Relaxed structures: P-3m1 PtSe2(0001) on P6/mmm ThIr5(10-10)

9 cells of PtSe2(0001) on 5 of ThIr5(10-10), with [5-4-10] along [1-21-6]; the film is strained by +4.4% and +1.0% in the plane and −3.8% along its normal. The learned potential PET-MAD placed the film on the substrate, for up to three pairs of terminations. DFT then relaxed up to 6 Å on each side of the interface, with the rest of the substrate held and the rest of the film rigid, and the same atoms of each slab alone.

The interface (75 Ir, 27 Pt, 54 Se and 15 Th atoms), relaxed in r2SCAN+rVV10:
171
Lattice="-8.6655 5.281 0 -4.3327 -10.5621 0 0 0 40.32" pbc="T T F"
Ir -8.665 -5.293 7
Ir -4.333 -5.293 7
Ir -8.665 -0.012 7
Ir -4.333 -0.012 7
Ir -8.665 5.269 7
Ir -10.831 -6.543 7.48
Ir -6.498 -6.543 7.48
Ir -10.831 -4.037 7.482
Ir -6.498 -4.037 7.482
Ir -2.165 -4.037 7.482
Ir -10.831 -1.262 7.48
Ir -6.498 -1.262 7.48
Ir -2.165 -1.262 7.48
Ir -6.498 1.244 7.482
Ir -2.165 1.244 7.482
Ir -4.333 -7.933 7.648
Ir -8.666 -2.652 7.648
Ir -4.333 -2.652 7.648
Ir -8.666 2.629 7.648
Ir -4.333 2.629 7.648
Ir -6.499 -7.924 9.632
Ir -10.832 -2.642 9.632
Ir -6.499 -2.642 9.632
Ir -2.166 -2.642 9.632
Ir -6.499 2.639 9.632
Th -8.685 -5.288 9.799
Th -4.352 -5.288 9.799
Th -8.685 -0.007 9.799
Th -4.352 -0.007 9.799
Th -0.019 -0.007 9.799
Ir -4.33 -7.925 11.148
Ir -8.663 -2.644 11.148
Ir -4.33 -2.644 11.148
Ir -8.663 2.637 11.148
Ir -4.33 2.637 11.148
Ir -6.499 -6.601 11.943
Ir -10.832 -3.961 11.943
Ir -6.499 -3.961 11.943
Ir -2.166 -3.961 11.943
Ir -10.832 -1.32 11.943
Ir -6.499 -1.32 11.943
Ir -2.166 -1.32 11.943
Ir -6.499 1.32 11.943
Ir -2.166 1.32 11.943
Ir -6.499 3.961 11.943
Ir -8.665 -5.281 12.706
Ir -4.333 -5.281 12.706
Ir -8.665 0 12.706
Ir -4.333 0 12.706
Ir 0 0 12.706
Th -4.322 -7.921 14.209
Th -8.659 -2.657 14.242
Th -4.362 -2.644 14.214
Th -8.7 2.63 14.221
Th -4.342 2.633 14.163
Ir -10.822 -5.276 14.267
Ir -6.505 -5.29 14.254
Ir -10.829 -0.029 14.261
Ir -6.503 0.023 14.252
Ir -2.171 0.028 14.25
Ir -8.665 -5.307 15.741
Ir -4.323 -5.28 15.712
Ir -8.667 -0.023 15.72
Ir -4.335 -0.03 15.724
Ir -8.663 5.276 15.7
Ir -6.468 -6.635 16.483
Ir -10.814 -1.354 16.537
Ir -2.16 -1.35 16.53
Ir -6.532 1.303 16.523
Ir -2.147 1.308 16.54
Ir -6.53 3.918 16.515
Ir -10.81 -3.972 16.599
Ir -6.505 -3.975 16.591
Ir -2.174 -3.991 16.612
Ir -6.513 -1.325 16.602
Ir -4.325 2.627 17.176
Ir -4.325 -7.952 17.336
Ir -8.656 -2.675 17.439
Ir -4.325 -2.657 17.368
Ir -8.656 2.614 17.38
Th -8.627 5.258 18.549
Th -8.782 -5.391 18.61
Th -4.468 -5.347 18.581
Th -8.777 -0.023 18.603
Th -4.278 0.024 18.562
Ir -6.58 -7.863 18.84
Ir -6.375 2.556 18.835
Ir -6.443 -2.642 18.89
Ir -2.165 -2.611 18.863
Ir -10.855 -2.531 18.903
Se -4.243 2.578 20.421
Se -6.774 -4.482 20.628
Se -4.941 -7.706 20.691
Se -2.886 -4.047 20.76
Se -1.828 -0.862 20.789
Se -7.683 1.829 20.754
Se -10.953 -5.304 20.938
Se -5.68 -1.345 20.929
Se -9.669 -1.943 20.968
Pt -6.513 -9.107 22.121
Pt -8.91 -6.152 22.136
Pt -5.061 -5.595 22.132
Pt -3.525 -2.095 22.213
Pt -8.334 3.793 22.177
Pt -11.31 -3.256 22.317
Pt -7.382 -2.662 22.251
Pt -9.855 0.217 22.263
Pt -5.99 0.824 22.262
Se -6.925 -6.944 23.289
Se -4.429 -9.882 23.398
Se -5.229 -3.456 23.439
Se -1.381 -2.867 23.425
Se -3.901 0.113 23.396
Se -3.147 -6.408 23.452
Se -9.055 -4.059 23.456
Se -7.881 -0.555 23.495
Se -6.304 2.944 23.458
Se -4.689 -7.662 25.838
Se -10.947 -5.315 25.838
Se -7.096 -4.728 25.838
Se -3.245 -4.141 25.838
Se -9.503 -1.794 25.838
Se -5.652 -1.207 25.838
Se -1.8 -0.62 25.838
Se -8.059 1.727 25.838
Se -4.207 2.314 25.838
Pt -6.456 -9.015 27.088
Pt -8.863 -6.082 27.088
Pt -5.012 -5.495 27.088
Pt -11.27 -3.148 27.088
Pt -7.419 -2.561 27.088
Pt -3.567 -1.974 27.088
Pt -9.826 0.373 27.088
Pt -5.974 0.96 27.088
Pt -8.382 3.894 27.088
Se -4.369 -9.784 28.335
Se -6.776 -6.85 28.335
Se -2.925 -6.263 28.335
Se -9.183 -3.916 28.335
Se -5.332 -3.329 28.335
Se -1.481 -2.743 28.335
Se -7.739 -0.395 28.335
Se -3.888 0.191 28.335
Se -6.295 3.125 28.335
Se -4.692 -7.59 30.977
Se -10.951 -5.243 30.977
Se -7.099 -4.656 30.977
Se -3.248 -4.069 30.977
Se -9.506 -1.722 30.977
Se -5.655 -1.135 30.977
Se -1.804 -0.549 30.977
Se -8.062 1.799 30.977
Se -4.211 2.385 30.977
Pt -6.458 -8.941 32.213
Pt -8.865 -6.007 32.213
Pt -5.013 -5.42 32.213
Pt -11.272 -3.073 32.213
Pt -7.42 -2.486 32.213
Pt -3.569 -1.9 32.213
Pt -9.828 0.448 32.213
Pt -5.976 1.034 32.213
Pt -8.383 3.968 32.213
Se -4.372 -9.706 33.463
Se -6.779 -6.772 33.463
Se -2.928 -6.186 33.463
Se -9.186 -3.838 33.463
Se -5.335 -3.252 33.463
Se -1.484 -2.665 33.463
Se -7.742 -0.318 33.463
Se -3.891 0.269 33.463
Se -6.298 3.203 33.463

The strained slab of P-3m1 PtSe2(0001) alone (27 Pt and 54 Se atoms), relaxed in r2SCAN+rVV10:
81
Lattice="-8.6655 5.281 0 -4.3327 -10.5621 0 0 0 25.92" pbc="T T F"
Se -4.664 -7.721 6.586
Se -10.922 -5.374 6.587
Se -7.071 -4.788 6.585
Se -3.22 -4.2 6.586
Se -9.479 -1.854 6.585
Se -5.628 -1.266 6.585
Se -1.776 -0.68 6.586
Se -8.035 1.667 6.586
Se -4.183 2.253 6.586
Pt -6.43 -9.073 7.837
Pt -8.836 -6.139 7.837
Pt -4.986 -5.552 7.837
Pt -11.244 -3.205 7.837
Pt -7.393 -2.619 7.837
Pt -3.542 -2.031 7.837
Pt -9.8 0.315 7.837
Pt -5.949 0.903 7.838
Pt -8.356 3.836 7.837
Se -4.346 -9.838 9.072
Se -6.752 -6.905 9.072
Se -2.902 -6.317 9.073
Se -9.161 -3.97 9.072
Se -5.309 -3.383 9.072
Se -1.459 -2.796 9.072
Se -7.717 -0.45 9.073
Se -3.865 0.138 9.073
Se -6.272 3.072 9.073
Se -4.671 -7.63 11.71
Se -10.93 -5.283 11.71
Se -7.078 -4.697 11.71
Se -3.227 -4.11 11.71
Se -9.485 -1.763 11.71
Se -5.634 -1.176 11.71
Se -1.783 -0.589 11.71
Se -8.041 1.758 11.71
Se -4.19 2.345 11.71
Pt -6.438 -8.984 12.96
Pt -8.845 -6.05 12.96
Pt -4.994 -5.463 12.96
Pt -11.252 -3.116 12.96
Pt -7.401 -2.53 12.96
Pt -3.55 -1.943 12.96
Pt -9.808 0.404 12.96
Pt -5.957 0.991 12.96
Pt -8.364 3.925 12.96
Se -4.351 -9.753 14.207
Se -6.758 -6.819 14.207
Se -2.907 -6.232 14.207
Se -9.165 -3.885 14.207
Se -5.314 -3.298 14.207
Se -1.463 -2.711 14.207
Se -7.721 -0.364 14.207
Se -3.87 0.223 14.207
Se -6.277 3.157 14.207
Se -4.675 -7.559 16.849
Se -10.933 -5.212 16.849
Se -7.082 -4.625 16.849
Se -3.23 -4.038 16.849
Se -9.489 -1.691 16.849
Se -5.637 -1.104 16.849
Se -1.786 -0.517 16.849
Se -8.044 1.83 16.849
Se -4.193 2.417 16.849
Pt -6.44 -8.91 18.085
Pt -8.847 -5.976 18.085
Pt -4.996 -5.389 18.085
Pt -11.254 -3.042 18.085
Pt -7.403 -2.455 18.085
Pt -3.551 -1.868 18.085
Pt -9.81 0.479 18.085
Pt -5.959 1.066 18.085
Pt -8.366 4 18.085
Se -4.354 -9.675 19.335
Se -6.762 -6.741 19.335
Se -2.91 -6.154 19.335
Se -9.169 -3.807 19.335
Se -5.317 -3.22 19.335
Se -1.466 -2.634 19.335
Se -7.724 -0.286 19.335
Se -3.873 0.3 19.335
Se -6.28 3.234 19.335

The interface (75 Ir, 27 Pt, 54 Se and 15 Th atoms), relaxed in r2SCAN+rVV10:
171
Lattice="-8.6655 5.281 0 -4.3327 -10.5621 0 0 0 40.32" pbc="T T F"
Ir -10.835 -5.13 6.968
Ir -6.502 -5.13 6.968
Ir -2.169 -5.13 6.968
Ir -6.502 0.151 6.968
Ir -2.169 0.151 6.968
Th -4.371 -8.16 7.219
Th -8.703 -2.879 7.219
Th -4.371 -2.879 7.219
Th -8.703 2.402 7.219
Th -4.371 2.402 7.219
Ir -8.669 -5.481 8.388
Ir -4.336 -5.481 8.388
Ir -8.669 -0.2 8.388
Ir -4.336 -0.2 8.388
Ir -8.669 5.081 8.388
Ir -6.507 -6.885 8.993
Ir -10.84 -1.604 8.993
Ir -6.508 -1.604 8.993
Ir -2.175 -1.604 8.993
Ir -6.507 3.677 8.993
Ir -10.841 -4.264 9.429
Ir -6.508 -4.264 9.429
Ir -2.176 -4.264 9.429
Ir -6.508 1.017 9.429
Ir -2.176 1.017 9.429
Ir -4.336 -8.033 10.054
Ir -8.669 -2.751 10.054
Ir -4.336 -2.751 10.054
Ir -8.669 2.53 10.054
Ir -4.336 2.53 10.054
Ir -6.507 -7.879 11.479
Ir -10.839 -2.598 11.479
Ir -6.507 -2.598 11.479
Ir -2.174 -2.598 11.479
Ir -6.507 2.683 11.479
Th -8.723 -5.343 11.567
Th -4.39 -5.343 11.567
Th -8.723 -0.062 11.567
Th -4.39 -0.062 11.567
Th -0.057 -0.062 11.567
Ir -4.333 -7.922 13.019
Ir -8.665 -2.64 13.019
Ir -4.333 -2.64 13.019
Ir -8.665 2.64 13.019
Ir -4.333 2.641 13.019
Ir -6.499 -6.601 13.781
Ir -10.832 -3.961 13.781
Ir -6.499 -3.961 13.781
Ir -2.166 -3.961 13.781
Ir -10.832 -1.32 13.781
Ir -6.499 -1.32 13.781
Ir -2.166 -1.32 13.781
Ir -6.499 1.32 13.781
Ir -2.166 1.32 13.781
Ir -6.499 3.961 13.781
Ir -4.333 -5.293 14.514
Ir -8.67 5.256 14.521
Ir -8.681 0.028 14.681
Ir -4.314 -0.02 14.669
Ir -8.669 -5.305 14.83
Th -4.346 -7.931 16.005
Ir -2.295 -5.244 16.046
Th -4.358 -2.649 16.022
Ir -6.497 0.031 16.044
Ir -6.32 -5.294 16.128
Ir -11.024 -5.207 16.147
Th -8.756 -2.528 16.065
Ir -2.052 -0.001 16.062
Th -4.244 2.518 16.136
Th -8.603 2.682 16.076
Ir -8.663 -5.285 17.382
Ir -4.362 -5.413 18.005
Ir -12.96 -5.198 18.063
Ir -6.55 -9.192 18.213
Ir -2.11 -3.957 18.196
Ir -10.76 -1.392 18.18
Ir -6.494 -1.368 18.157
Ir -2.184 -1.403 18.175
Ir -6.496 1.336 18.198
Ir -10.72 -6.63 18.302
Ir -6.555 -3.938 18.273
Ir -6.669 -6.593 18.41
Ir -10.656 -3.997 18.427
Ir -4.319 -0.101 18.632
Ir -8.654 0.027 18.703
Ir -4.307 -7.928 18.874
Ir -4.311 -2.71 18.914
Ir -8.583 -2.518 19.046
Ir -8.669 2.675 18.987
Ir -4.383 2.43 19.152
Se -4.973 -9.67 20.764
Se -7.385 -6.779 20.817
Se -3.61 -6.277 20.841
Se -9.844 -3.781 20.837
Se -5.989 -3.231 20.81
Se -2.157 -2.615 20.832
Se -6.978 3.277 20.808
Se -4.554 0.258 21.006
Se -8.422 -0.29 21.053
Pt -11.649 -5.169 22.137
Pt -7.801 -4.627 22.118
Pt -3.948 -4.053 22.135
Pt -5.351 -7.566 22.177
Pt -10.215 -1.702 22.205
Pt -6.333 -1.107 22.235
Pt -2.473 -0.484 22.188
Pt -8.76 1.865 22.246
Pt -4.904 2.433 22.231
Se -9.579 -5.939 23.385
Se -5.726 -5.376 23.373
Se -11.972 -3.054 23.424
Se -8.111 -2.497 23.419
Se -4.237 -1.911 23.415
Se -10.571 0.486 23.431
Se -2.779 1.676 23.419
Se -9.077 4.051 23.39
Se -6.658 1.081 23.471
Se -5.037 -9.604 25.838
Se -7.444 -6.67 25.838
Se -3.592 -6.083 25.838
Se -9.851 -3.736 25.838
Se -6 -3.149 25.838
Se -2.148 -2.562 25.838
Se -8.407 -0.215 25.838
Se -4.555 0.372 25.838
Se -6.962 3.306 25.838
Pt -5.359 -7.437 27.088
Pt -11.618 -5.09 27.088
Pt -7.767 -4.503 27.088
Pt -3.915 -3.916 27.088
Pt -10.174 -1.569 27.088
Pt -6.322 -0.982 27.088
Pt -2.471 -0.395 27.088
Pt -8.729 1.952 27.088
Pt -4.878 2.539 27.088
Se -7.124 -8.792 28.334
Se -9.531 -5.858 28.334
Se -5.68 -5.271 28.334
Se -11.938 -2.924 28.334
Se -8.087 -2.337 28.334
Se -4.235 -1.751 28.334
Se -10.494 0.597 28.334
Se -6.643 1.183 28.334
Se -9.05 4.117 28.334
Se -5.04 -9.532 30.977
Se -7.447 -6.598 30.977
Se -3.596 -6.011 30.977
Se -9.854 -3.664 30.977
Se -6.003 -3.077 30.977
Se -2.152 -2.491 30.977
Se -8.41 -0.143 30.977
Se -4.559 0.443 30.977
Se -6.966 3.377 30.977
Pt -5.361 -7.362 32.213
Pt -11.62 -5.015 32.213
Pt -7.768 -4.428 32.213
Pt -3.917 -3.841 32.213
Pt -10.175 -1.494 32.213
Pt -6.324 -0.908 32.213
Pt -2.473 -0.321 32.213
Pt -8.731 2.026 32.213
Pt -4.88 2.613 32.213
Se -7.127 -8.714 33.463
Se -9.534 -5.78 33.463
Se -5.683 -5.193 33.463
Se -11.941 -2.846 33.463
Se -8.09 -2.26 33.463
Se -4.239 -1.673 33.463
Se -10.497 0.674 33.463
Se -6.646 1.261 33.463
Se -9.053 4.195 33.463
